Relaxed structures: Imma BaAg2(011) on P63/mmc Mg(10-11)

2 cells of BaAg2(011) on 3 of Mg(10-11), with [11-1] along [2-1-1-3]; the film is strained by +0.2% and −3.0% in the plane and +1.5% along its normal. The learned potential PET-MAD placed the film on the substrate, for up to three pairs of terminations. DFT then relaxed up to 6 Å on each side of the interface, with the rest of the substrate held and the rest of the film rigid, and the same atoms of each slab alone.

The interface (16 Ag, 8 Ba and 30 Mg atoms), relaxed in r2SCAN+rVV10:
54
Lattice="1.5709 5.9012 0 -9.4253 0 0 0 0 35.84" pbc="T T F"
Mg -6.28 1.499 6.954
Mg -3.138 1.499 6.954
Mg 0.004 1.499 6.954
Mg -6.28 4.687 7.3
Mg -3.138 4.687 7.3
Mg 0.004 4.687 7.3
Mg -7.851 2.832 9.337
Mg -4.709 2.832 9.337
Mg -1.567 2.832 9.337
Mg -6.282 0.087 9.758
Mg -3.141 0.087 9.758
Mg 0.001 0.087 9.758
Mg -6.284 4.136 11.764
Mg -3.142 4.136 11.764
Mg 0 4.136 11.764
Mg -7.854 1.394 12.167
Mg -4.713 1.394 12.167
Mg -1.571 1.394 12.167
Mg -4.712 5.424 14.211
Mg -7.862 5.467 14.175
Mg -1.552 5.465 14.244
Mg -6.295 2.666 14.517
Mg -0.05 2.707 14.577
Mg -3.15 2.707 14.655
Mg -7.843 0.852 16.621
Mg -4.776 0.881 16.623
Mg -1.507 0.876 16.748
Mg -7.879 3.984 16.824
Mg -4.853 3.942 17.026
Mg -1.642 4.117 17.1
Ag 0.125 2.431 18.552
Ag -6.446 2.132 18.807
Ag -3.638 5.417 19.006
Ba -3.157 2.056 19.82
Ag -1.045 4.611 19.846
Ba -7.02 5.341 19.898
Ag -5.714 2.9 21.819
Ag -1.707 0.035 22.094
Ba 0.33 2.654 22.698
Ba -3.569 5.532 22.693
Ag -3.114 2.274 23.16
Ag -6.961 5.205 23.175
Ba -1.587 0.189 25.407
Ba -5.514 3.139 25.407
Ag -7.627 0.51 25.534
Ag -2.129 3.461 25.534
Ag 0.474 2.811 26.521
Ag -3.453 5.762 26.521
Ag -3.448 1.798 27.832
Ag -7.376 4.749 27.832
Ag -0.825 1.184 28.479
Ag -4.752 4.135 28.479
Ba -6.893 1.477 28.938
Ba -1.395 4.428 28.938

The strained slab of Imma BaAg2(011) alone (16 Ag and 8 Ba atoms), relaxed in r2SCAN+rVV10:
24
Lattice="1.5709 5.9012 0 -9.4253 0 0 0 0 23.04" pbc="T T F"
Ba -3.694 1.43 6.811
Ba -7.621 4.381 6.811
Ag -0.33 1.726 7.266
Ag -4.257 4.676 7.266
Ag -7.132 1.111 7.912
Ag -1.634 4.061 7.912
Ag -1.635 0.102 9.22
Ag -5.562 3.052 9.22
Ag -2.96 2.401 10.225
Ag -6.887 5.352 10.225
Ba 0.417 2.714 10.338
Ba -3.51 5.664 10.338
Ba -1.582 0.199 12.697
Ba -5.509 3.15 12.697
Ag -7.622 0.52 12.824
Ag -2.124 3.471 12.824
Ag 0.48 2.821 13.811
Ag -3.448 5.772 13.811
Ag -3.443 1.809 15.123
Ag -7.37 4.76 15.123
Ag -0.82 1.195 15.769
Ag -4.747 4.145 15.769
Ba -6.888 1.487 16.229
Ba -1.39 4.438 16.229
